Relaxed structures: C2 Ni5Ge3(100) on Fm-3m Xe(110)

2 cells of Ni5Ge3(100) on 3 of Xe(110), with [001] along [001]; the film is strained by −2.5% and −2.6% in the plane and +3.0% along its normal. The learned potential PET-MAD placed the film on the substrate, for up to three pairs of terminations. DFT then relaxed up to 6 Å on each side of the interface, with the rest of the substrate held and the rest of the film rigid, and the same atoms of each slab alone.

The interface (36 Ge, 60 Ni and 27 Xe atoms), relaxed in r2SCAN+rVV10:
123
Lattice="0 6.1209 0 -12.9845 0 0 0 0 48" pbc="T T F"
Xe -8.677 0.002 7.048
Xe -4.349 0.002 7.048
Xe -0.021 0.002 7.048
Xe -10.845 3.061 9.305
Xe -6.516 3.061 9.305
Xe -2.188 3.061 9.305
Xe -8.683 6.117 11.515
Xe -4.354 6.117 11.515
Xe -0.026 6.117 11.515
Xe -10.82 3.061 13.737
Xe -6.492 3.061 13.737
Xe -2.164 3.061 13.737
Xe -8.656 0 15.901
Xe -4.328 0 15.901
Xe 0 0 15.901
Xe -10.82 3.061 18.066
Xe -6.492 3.061 18.066
Xe -2.164 3.061 18.066
Xe -12.957 6.087 20.246
Xe -8.62 0.002 20.32
Xe -4.34 0.015 20.256
Xe -10.74 3.007 22.534
Xe -2.138 3.003 22.5
Xe -6.443 3.049 22.639
Xe -12.921 5.997 24.475
Xe -4.265 6.059 24.616
Xe -8.623 6.083 24.721
Ge -10.593 3.138 27.275
Ge -4.102 3.108 27.306
Ni -11.605 5.231 27.81
Ni -5.109 5.22 27.778
Ni -8.44 2.361 27.987
Ni -1.948 2.365 28.004
Ge -12.906 1.141 28.091
Ge -6.419 1.122 28.052
Ge -7.105 4.276 28.405
Ge -0.618 4.28 28.433
Ni -10.64 1.218 28.705
Ni -4.155 1.2 28.727
Ni -9.356 4.545 28.675
Ni -2.869 4.558 28.669
Ni -8.344 0.462 29.487
Ni -1.85 0.463 29.497
Ni -11.457 3.598 29.58
Ni -4.963 3.61 29.584
Ni -12.551 5.801 30.038
Ni -6.058 5.809 30.015
Ni -7.015 2.399 30.078
Ni -0.531 2.406 30.101
Ge -9.366 2.632 30.223
Ge -2.881 2.633 30.232
Ge -10.276 5.659 30.446
Ge -3.785 5.653 30.457
Ni -8.13 4.637 31.013
Ni -1.643 4.636 31.016
Ni -11.325 1.658 31.129
Ni -4.839 1.659 31.134
Ge -7.275 0.592 31.776
Ge -0.79 0.592 31.784
Ge -5.956 3.648 31.777
Ge -12.439 3.652 31.78
Ni -8.3 2.624 32.4
Ni -1.808 2.627 32.409
Ni -11.473 5.713 32.469
Ni -4.986 5.711 32.47
Ge -9.423 4.703 33.127
Ge -2.931 4.703 33.127
Ge -10.273 1.647 33.2
Ge -3.781 1.647 33.2
Ni -12.551 1.741 33.401
Ni -6.059 1.741 33.401
Ni -7.158 4.775 33.41
Ni -0.665 4.775 33.41
Ni -8.212 0.802 34.133
Ni -1.72 0.802 34.133
Ni -11.457 3.85 34.108
Ni -4.965 3.85 34.108
Ni -9.255 2.965 34.829
Ni -2.763 2.965 34.829
Ni -10.367 5.957 34.842
Ni -3.875 5.957 34.842
Ge -6.991 3.019 35.104
Ge -0.499 3.019 35.104
Ge -12.64 6.071 35.058
Ge -6.148 6.071 35.058
Ni -11.43 2.016 35.782
Ni -4.938 2.016 35.782
Ni -8.118 5.087 35.854
Ni -1.625 5.087 35.854
Ge -10.469 4.089 36.442
Ge -3.977 4.089 36.442
Ge -9.151 1.019 36.456
Ge -2.659 1.019 36.456
Ni -11.616 6.052 37.109
Ni -5.124 6.052 37.109
Ni -8.307 3.083 37.266
Ni -1.815 3.083 37.266
Ge -12.617 2.05 37.79
Ge -6.125 2.05 37.79
Ge -7.07 5.074 38.03
Ge -0.578 5.074 38.03
Ni -9.444 5.346 38.175
Ni -2.951 5.346 38.175
Ni -10.355 1.795 38.277
Ni -3.863 1.795 38.277
Ni -11.451 4.079 38.622
Ni -4.959 4.079 38.622
Ni -8.038 1.101 38.756
Ni -1.546 1.101 38.756
Ni -12.203 0.345 39.548
Ni -5.71 0.345 39.548
Ni -7.03 3.117 39.592
Ni -0.537 3.117 39.592
Ge -9.295 3.399 39.743
Ge -2.803 3.399 39.743
Ge -9.943 0.468 40.275
Ge -3.45 0.468 40.275
Ni -7.96 5.309 40.26
Ni -1.468 5.309 40.26
Ni -11.277 2.485 40.477
Ni -4.784 2.485 40.477
Ge -12.288 4.558 40.933
Ge -5.796 4.558 40.933

The strained slab of C2 Ni5Ge3(100) alone (36 Ge and 60 Ni atoms), relaxed in r2SCAN+rVV10:
96
Lattice="0 6.1209 0 -12.9845 0 0 0 0 26.88" pbc="T T F"
Ge -10.596 3.136 6.609
Ge -4.104 3.136 6.609
Ni -11.59 5.22 7.14
Ni -5.098 5.22 7.14
Ge -12.93 1.083 7.344
Ge -6.438 1.083 7.344
Ni -8.443 2.346 7.313
Ni -1.951 2.346 7.313
Ge -7.092 4.255 7.741
Ge -0.6 4.254 7.741
Ni -10.667 1.225 8.031
Ni -4.175 1.225 8.031
Ni -9.342 4.528 8.001
Ni -2.85 4.527 8.001
Ni -8.356 0.452 8.813
Ni -1.863 0.452 8.813
Ni -11.448 3.602 8.92
Ni -4.956 3.602 8.92
Ni -12.559 5.808 9.346
Ni -6.066 5.808 9.346
Ni -7.002 2.371 9.389
Ni -0.51 2.371 9.389
Ge -9.36 2.618 9.55
Ge -2.867 2.618 9.55
Ge -10.284 5.647 9.759
Ge -3.792 5.647 9.759
Ni -8.127 4.62 10.331
Ni -1.635 4.62 10.331
Ni -11.319 1.644 10.453
Ni -4.827 1.644 10.453
Ge -7.28 0.575 11.104
Ge -0.788 0.575 11.104
Ge -12.447 3.628 11.099
Ge -5.955 3.628 11.099
Ni -8.294 2.609 11.723
Ni -1.802 2.609 11.723
Ni -11.472 5.692 11.785
Ni -4.98 5.692 11.785
Ge -9.419 4.684 12.447
Ge -2.927 4.684 12.447
Ge -10.269 1.629 12.52
Ge -3.777 1.629 12.52
Ni -12.547 1.723 12.722
Ni -6.055 1.723 12.722
Ni -7.154 4.756 12.73
Ni -0.661 4.756 12.73
Ni -11.453 3.832 13.428
Ni -4.961 3.832 13.428
Ni -8.208 0.783 13.454
Ni -1.716 0.783 13.454
Ni -9.251 2.947 14.149
Ni -2.759 2.947 14.149
Ni -10.363 5.938 14.162
Ni -3.871 5.938 14.162
Ge -6.987 3 14.424
Ge -0.495 3 14.424
Ge -12.636 6.053 14.378
Ge -6.144 6.053 14.378
Ni -11.426 1.997 15.103
Ni -4.934 1.997 15.103
Ni -8.114 5.068 15.174
Ni -1.621 5.068 15.174
Ge -9.147 1 15.776
Ge -2.655 1 15.776
Ge -10.465 4.07 15.762
Ge -3.973 4.07 15.762
Ni -11.612 6.034 16.429
Ni -5.12 6.034 16.429
Ni -8.303 3.065 16.587
Ni -1.81 3.065 16.587
Ge -12.613 2.031 17.11
Ge -6.121 2.031 17.11
Ge -7.066 5.055 17.351
Ge -0.574 5.055 17.351
Ni -9.439 5.328 17.495
Ni -2.947 5.328 17.495
Ni -10.351 1.776 17.597
Ni -3.859 1.776 17.597
Ni -11.447 4.061 17.943
Ni -4.955 4.061 17.943
Ni -8.034 1.082 18.076
Ni -1.542 1.082 18.076
Ni -12.199 0.327 18.869
Ni -5.706 0.327 18.869
Ni -7.026 3.098 18.912
Ni -0.533 3.098 18.912
Ge -9.291 3.38 19.064
Ge -2.799 3.38 19.064
Ge -9.938 0.45 19.595
Ge -3.446 0.45 19.595
Ni -7.956 5.29 19.58
Ni -1.464 5.29 19.58
Ni -11.273 2.466 19.798
Ni -4.78 2.466 19.798
Ge -12.284 4.539 20.253
Ge -5.792 4.539 20.253

The interface (36 Ge, 60 Ni and 27 Xe atoms), relaxed in r2SCAN+rVV10:
123
Lattice="0 6.1209 0 -12.9845 0 0 0 0 48" pbc="T T F"
Xe -8.677 0.002 7.286
Xe -4.349 0.002 7.286
Xe -0.021 0.002 7.286
Xe -10.845 3.061 9.543
Xe -6.516 3.061 9.543
Xe -2.188 3.061 9.543
Xe -8.683 6.117 11.753
Xe -4.354 6.117 11.753
Xe -0.026 6.117 11.753
Xe -10.82 3.061 13.976
Xe -6.492 3.061 13.976
Xe -2.164 3.061 13.976
Xe -8.656 0 16.14
Xe -4.328 0 16.14
Xe 0 0 16.14
Xe -10.82 3.061 18.304
Xe -6.492 3.061 18.304
Xe -2.164 3.061 18.304
Xe -4.34 6.116 20.409
Xe -12.96 6.119 20.483
Xe -8.665 6.091 20.597
Xe -2.147 3.078 22.627
Xe -6.52 2.993 22.769
Xe -10.811 3.023 22.872
Xe -4.274 6.095 24.563
Xe -0.081 0.086 24.744
Xe -8.635 5.836 25.071
Ni -9.245 5.894 27.708
Ni -12.376 2.827 27.783
Ni -5.873 2.814 27.781
Ni -2.763 5.886 27.772
Ge -10.305 1.828 28.082
Ge -3.804 1.823 28.064
Ge -11.316 4.865 28.088
Ge -4.829 4.853 28.117
Ni -1.495 1.805 28.337
Ni -7.151 4.799 28.347
Ni -0.661 4.836 28.335
Ni -7.986 1.842 28.351
Ni -5.843 0.745 28.991
Ni -12.339 0.752 28.998
Ni -9.302 3.846 29.046
Ni -2.802 3.833 29.043
Ni -10.233 6.002 29.913
Ge -7.95 0.106 29.956
Ge -1.463 0.1 29.975
Ni -11.346 2.834 29.98
Ni -4.849 2.827 29.979
Ge -7.145 3.152 30.009
Ge -0.653 3.153 29.981
Ni -3.757 5.982 29.964
Ni -9.099 2.074 30.832
Ni -2.6 2.069 30.833
Ni -12.456 5.108 30.79
Ni -5.975 5.11 30.795
Ge -11.504 1.022 31.492
Ge -5.027 1.026 31.502
Ge -10.112 4.121 31.456
Ge -3.618 4.11 31.465
Ni -9.127 0.034 32.175
Ni -2.633 0.036 32.19
Ni -12.517 3.077 32.172
Ni -6.02 3.081 32.178
Ge -7.141 5.136 32.841
Ge -0.646 5.133 32.839
Ge -7.992 2.073 32.92
Ge -1.498 2.074 32.921
Ni -10.267 2.177 33.117
Ni -3.775 2.177 33.117
Ni -11.366 5.211 33.126
Ni -4.874 5.211 33.126
Ni -12.42 1.238 33.85
Ni -5.928 1.238 33.85
Ni -9.173 4.286 33.824
Ni -2.681 4.286 33.824
Ni -6.971 3.401 34.545
Ni -0.479 3.401 34.545
Ni -8.083 0.272 34.558
Ni -1.591 0.272 34.558
Ge -10.356 0.386 34.774
Ge -3.864 0.386 34.774
Ge -11.199 3.455 34.82
Ge -4.707 3.455 34.82
Ni -9.18 2.443 35.499
Ni -2.688 2.443 35.499
Ni -12.354 5.523 35.536
Ni -5.862 5.523 35.536
Ge -6.892 1.447 36.177
Ge -0.4 1.447 36.177
Ge -8.176 4.507 36.177
Ge -1.683 4.507 36.177
Ni -9.289 0.364 36.812
Ni -2.797 0.364 36.812
Ni -12.497 3.514 36.955
Ni -6.004 3.514 36.955
Ge -10.304 2.488 37.545
Ge -3.812 2.488 37.545
Ge -11.287 5.514 37.695
Ge -4.795 5.514 37.695
Ni -8.028 2.269 38.031
Ni -1.535 2.269 38.031
Ni -7.167 5.749 37.96
Ni -0.675 5.749 37.96
Ni -9.215 4.476 38.332
Ni -2.723 4.476 38.332
Ni -12.206 1.509 38.391
Ni -5.713 1.509 38.391
Ni -9.849 0.627 39.211
Ni -3.357 0.627 39.211
Ni -11.399 3.646 39.29
Ni -4.907 3.646 39.29
Ge -7.161 3.923 39.625
Ge -0.669 3.923 39.625
Ge -7.682 0.915 40.015
Ge -1.19 0.915 40.015
Ni -12.175 5.837 40.1
Ni -5.683 5.837 40.1
Ni -9.141 2.808 40.237
Ni -2.649 2.808 40.237
Ge -11.266 1.778 40.721
Ge -4.774 1.778 40.721
Ge -10.017 4.914 40.717
Ge -3.525 4.914 40.717

The strained slab of C2 Ni5Ge3(100) alone (36 Ge and 60 Ni atoms), relaxed in r2SCAN+rVV10:
96
Lattice="0 6.1209 0 -12.9845 0 0 0 0 26.88" pbc="T T F"
Ni -12.374 2.82 6.974
Ni -5.882 2.821 6.974
Ni -9.242 5.873 6.962
Ni -2.75 5.874 6.963
Ge -10.3 1.805 7.23
Ge -3.808 1.805 7.23
Ge -11.311 4.863 7.247
Ge -4.819 4.864 7.247
Ni -7.984 1.773 7.523
Ni -1.492 1.775 7.523
Ni -7.144 4.845 7.523
Ni -0.652 4.843 7.523
Ni -12.324 0.74 8.188
Ni -5.832 0.741 8.188
Ni -9.288 3.809 8.21
Ni -2.796 3.809 8.211
Ni -10.251 5.942 9.146
Ni -3.759 5.942 9.147
Ge -7.958 0.085 9.172
Ge -1.466 0.085 9.171
Ni -11.335 2.823 9.155
Ni -4.843 2.823 9.156
Ge -7.141 3.14 9.151
Ge -0.649 3.139 9.152
Ni -9.093 2.05 10.011
Ni -2.601 2.05 10.011
Ni -12.472 5.092 9.978
Ni -5.979 5.092 9.978
Ge -11.515 1.011 10.674
Ge -5.023 1.011 10.674
Ge -10.107 4.09 10.65
Ge -3.614 4.09 10.651
Ni -12.521 3.059 11.349
Ni -6.029 3.059 11.349
Ni -9.13 0.019 11.376
Ni -2.638 0.019 11.376
Ge -7.141 5.115 12.026
Ge -0.649 5.115 12.026
Ge -7.993 2.055 12.103
Ge -1.501 2.055 12.103
Ni -10.269 2.157 12.299
Ni -3.777 2.157 12.299
Ni -11.368 5.191 12.308
Ni -4.876 5.191 12.308
Ni -12.423 1.218 13.031
Ni -5.93 1.218 13.031
Ni -9.175 4.267 13.006
Ni -2.683 4.267 13.006
Ni -8.086 0.252 13.74
Ni -1.593 0.252 13.74
Ni -6.973 3.381 13.727
Ni -0.481 3.381 13.727
Ge -10.358 0.367 13.956
Ge -3.866 0.367 13.956
Ge -11.202 3.435 14.002
Ge -4.709 3.435 14.002
Ni -9.182 2.423 14.681
Ni -2.69 2.423 14.681
Ni -12.357 5.503 14.718
Ni -5.864 5.503 14.718
Ge -6.895 1.428 15.359
Ge -0.402 1.428 15.359
Ge -8.178 4.488 15.359
Ge -1.686 4.488 15.359
Ni -9.291 0.344 15.994
Ni -2.799 0.344 15.994
Ni -12.499 3.494 16.137
Ni -6.007 3.494 16.137
Ge -10.306 2.468 16.727
Ge -3.814 2.468 16.727
Ge -11.289 5.494 16.876
Ge -4.797 5.494 16.876
Ni -7.169 5.73 17.142
Ni -0.677 5.73 17.142
Ni -8.03 2.25 17.213
Ni -1.538 2.25 17.213
Ni -9.218 4.456 17.514
Ni -2.725 4.456 17.514
Ni -12.208 1.489 17.572
Ni -5.716 1.489 17.572
Ni -9.851 0.607 18.393
Ni -3.359 0.607 18.393
Ni -11.401 3.626 18.472
Ni -4.909 3.626 18.472
Ge -7.164 3.904 18.807
Ge -0.671 3.904 18.807
Ge -7.684 0.895 19.197
Ge -1.192 0.895 19.197
Ni -12.177 5.817 19.282
Ni -5.685 5.817 19.282
Ni -9.144 2.788 19.419
Ni -2.651 2.788 19.419
Ge -11.268 1.758 19.902
Ge -4.776 1.758 19.902
Ge -10.019 4.894 19.898
Ge -3.527 4.894 19.898

The interface (36 Ge, 60 Ni and 27 Xe atoms), relaxed in r2SCAN+rVV10:
123
Lattice="0 6.1209 0 -12.9845 0 0 0 0 48" pbc="T T F"
Xe -8.677 0.002 7.016
Xe -4.349 0.002 7.016
Xe -0.021 0.002 7.016
Xe -10.845 3.061 9.274
Xe -6.516 3.061 9.274
Xe -2.188 3.061 9.274
Xe -8.683 6.117 11.484
Xe -4.354 6.117 11.484
Xe -0.026 6.117 11.484
Xe -10.82 3.061 13.706
Xe -6.492 3.061 13.706
Xe -2.164 3.061 13.706
Xe -8.656 0 15.87
Xe -4.328 0 15.87
Xe 0 0 15.87
Xe -10.82 3.061 18.034
Xe -6.492 3.061 18.034
Xe -2.164 3.061 18.034
Xe -8.639 0.014 20.173
Xe -12.95 0.026 20.285
Xe -4.271 0.027 20.293
Xe -10.76 3.081 22.367
Xe -6.405 3.057 22.434
Xe -2.054 3.106 22.652
Xe -8.576 6.094 24.38
Xe -12.772 0.099 24.745
Xe -4.369 6.085 24.76
Ge -1.974 0.076 28.039
Ge -7.22 3.2 27.952
Ge -0.725 3.19 27.964
Ge -8.469 0.069 28.058
Ni -9.331 2.172 28.571
Ni -2.837 2.176 28.576
Ni -12.8 5.244 28.644
Ni -6.308 5.248 28.642
Ge -10.805 4.041 28.77
Ge -4.313 4.044 28.773
Ge -11.315 1.032 29.016
Ge -4.824 1.036 29.028
Ni -0.566 1.342 29.488
Ni -7.061 1.351 29.481
Ni -8.615 4.342 29.558
Ni -2.119 4.351 29.553
Ni -9.263 0.502 30.422
Ni -2.774 0.501 30.417
Ni -12.767 3.494 30.357
Ni -6.275 3.495 30.355
Ni -10.5 2.624 30.752
Ni -4.006 2.628 30.754
Ni -11.376 5.432 30.771
Ni -4.884 5.43 30.772
Ge -7.236 5.601 31.061
Ge -0.745 5.6 31.064
Ge -8.206 2.524 31.183
Ge -1.714 2.525 31.179
Ni -12.556 1.515 31.846
Ni -6.062 1.513 31.843
Ni -9.265 4.628 31.948
Ni -2.772 4.628 31.947
Ge -10.36 0.509 32.553
Ge -3.866 0.509 32.552
Ge -11.617 3.575 32.553
Ge -5.127 3.574 32.554
Ni -9.355 2.549 33.248
Ni -2.862 2.549 33.247
Ni -12.645 5.593 33.195
Ni -6.154 5.593 33.195
Ge -7.308 1.563 33.925
Ge -0.816 1.563 33.925
Ge -8.158 4.629 33.998
Ge -1.665 4.629 33.998
Ni -11.534 1.636 34.208
Ni -5.042 1.636 34.208
Ni -10.436 4.723 34.2
Ni -3.943 4.723 34.2
Ni -9.342 0.711 34.906
Ni -2.85 0.711 34.906
Ni -12.589 3.784 34.932
Ni -6.097 3.784 34.932
Ni -8.252 2.818 35.64
Ni -1.76 2.818 35.64
Ni -7.14 5.947 35.627
Ni -0.648 5.947 35.627
Ge -10.524 2.932 35.856
Ge -4.032 2.932 35.856
Ge -11.368 6.001 35.902
Ge -4.876 6.001 35.902
Ni -12.478 1.931 36.596
Ni -5.986 1.931 36.596
Ni -9.378 4.966 36.55
Ni -2.885 4.966 36.55
Ge -6.993 3.984 37.242
Ge -0.501 3.984 37.242
Ge -8.435 0.904 37.259
Ge -1.943 0.904 37.259
Ni -9.441 2.941 37.955
Ni -2.949 2.941 37.955
Ni -12.521 6.017 37.976
Ni -6.029 6.017 37.976
Ge -11.387 1.862 38.806
Ge -4.895 1.862 38.806
Ni -7.201 2.136 38.758
Ni -0.709 2.136 38.758
Ge -10.549 4.939 38.752
Ge -4.056 4.939 38.752
Ni -8.253 5.159 38.77
Ni -1.761 5.159 38.77
Ni -9.252 1.154 39.704
Ni -2.76 1.154 39.704
Ni -12.672 4.214 39.705
Ni -6.179 4.214 39.705
Ni -11.374 0.119 40.449
Ni -4.882 0.119 40.449
Ni -10.518 3.243 40.422
Ni -4.026 3.243 40.422
Ge -7.207 0.1 40.657
Ge -0.715 0.1 40.657
Ge -8.199 3.152 40.678
Ge -1.707 3.152 40.678
Ni -12.614 2.139 40.946
Ni -6.122 2.139 40.946
Ni -9.262 5.212 40.97
Ni -2.769 5.212 40.97

The strained slab of C2 Ni5Ge3(100) alone (36 Ge and 60 Ni atoms), relaxed in r2SCAN+rVV10:
96
Lattice="0 6.1209 0 -12.9845 0 0 0 0 26.88" pbc="T T F"
Ge -7.205 3.189 6.925
Ge -0.712 3.189 6.925
Ge -8.447 0.074 6.953
Ge -1.954 0.074 6.953
Ni -9.318 2.172 7.515
Ni -2.826 2.172 7.515
Ni -12.789 5.24 7.58
Ni -6.296 5.24 7.58
Ge -10.79 4.047 7.715
Ge -4.298 4.047 7.715
Ge -11.301 1.021 7.955
Ge -4.809 1.021 7.955
Ni -7.046 1.331 8.429
Ni -0.554 1.331 8.429
Ni -8.601 4.354 8.495
Ni -2.109 4.354 8.495
Ni -12.759 3.491 9.301
Ni -6.267 3.491 9.301
Ni -9.255 0.493 9.351
Ni -2.763 0.493 9.351
Ni -10.493 2.618 9.686
Ni -4 2.619 9.686
Ni -11.367 5.426 9.711
Ni -4.875 5.426 9.712
Ge -7.228 5.595 10.009
Ge -0.736 5.595 10.009
Ge -8.198 2.518 10.115
Ge -1.706 2.518 10.115
Ni -12.544 1.508 10.786
Ni -6.052 1.508 10.786
Ni -9.255 4.618 10.888
Ni -2.762 4.618 10.888
Ge -10.342 0.501 11.488
Ge -3.85 0.501 11.488
Ge -11.6 3.564 11.494
Ge -5.107 3.564 11.494
Ni -12.626 5.583 12.135
Ni -6.134 5.583 12.136
Ni -9.335 2.537 12.186
Ni -2.843 2.537 12.186
Ge -7.287 1.549 12.864
Ge -0.795 1.549 12.864
Ge -8.137 4.614 12.937
Ge -1.644 4.614 12.937
Ni -11.514 1.621 13.148
Ni -5.021 1.621 13.148
Ni -10.415 4.708 13.139
Ni -3.922 4.708 13.139
Ni -9.321 0.696 13.845
Ni -2.829 0.696 13.845
Ni -12.568 3.769 13.871
Ni -6.076 3.769 13.871
Ni -8.231 2.803 14.579
Ni -1.739 2.803 14.579
Ni -7.119 5.932 14.566
Ni -0.627 5.932 14.566
Ge -10.504 2.917 14.796
Ge -4.011 2.917 14.796
Ge -11.347 5.986 14.841
Ge -4.855 5.986 14.841
Ni -12.457 1.916 15.535
Ni -5.965 1.916 15.535
Ni -9.357 4.951 15.49
Ni -2.865 4.951 15.49
Ge -8.414 0.889 16.198
Ge -1.922 0.889 16.198
Ge -6.972 3.969 16.181
Ge -0.48 3.969 16.181
Ni -9.42 2.926 16.895
Ni -2.928 2.926 16.895
Ni -12.5 6.002 16.916
Ni -6.008 6.002 16.916
Ge -11.367 1.847 17.745
Ge -4.874 1.847 17.745
Ni -7.18 2.121 17.698
Ni -0.688 2.121 17.698
Ge -10.528 4.924 17.691
Ge -4.035 4.924 17.691
Ni -8.232 5.144 17.709
Ni -1.74 5.144 17.709
Ni -9.231 1.139 18.643
Ni -2.739 1.139 18.643
Ni -12.651 4.199 18.645
Ni -6.158 4.199 18.645
Ni -11.353 0.104 19.388
Ni -4.861 0.104 19.388
Ni -10.497 3.228 19.362
Ni -4.005 3.228 19.362
Ge -7.186 0.085 19.596
Ge -0.694 0.085 19.596
Ge -8.178 3.137 19.617
Ge -1.686 3.137 19.617
Ni -12.593 2.124 19.885
Ni -6.101 2.124 19.885
Ni -9.241 5.197 19.909
Ni -2.748 5.197 19.909
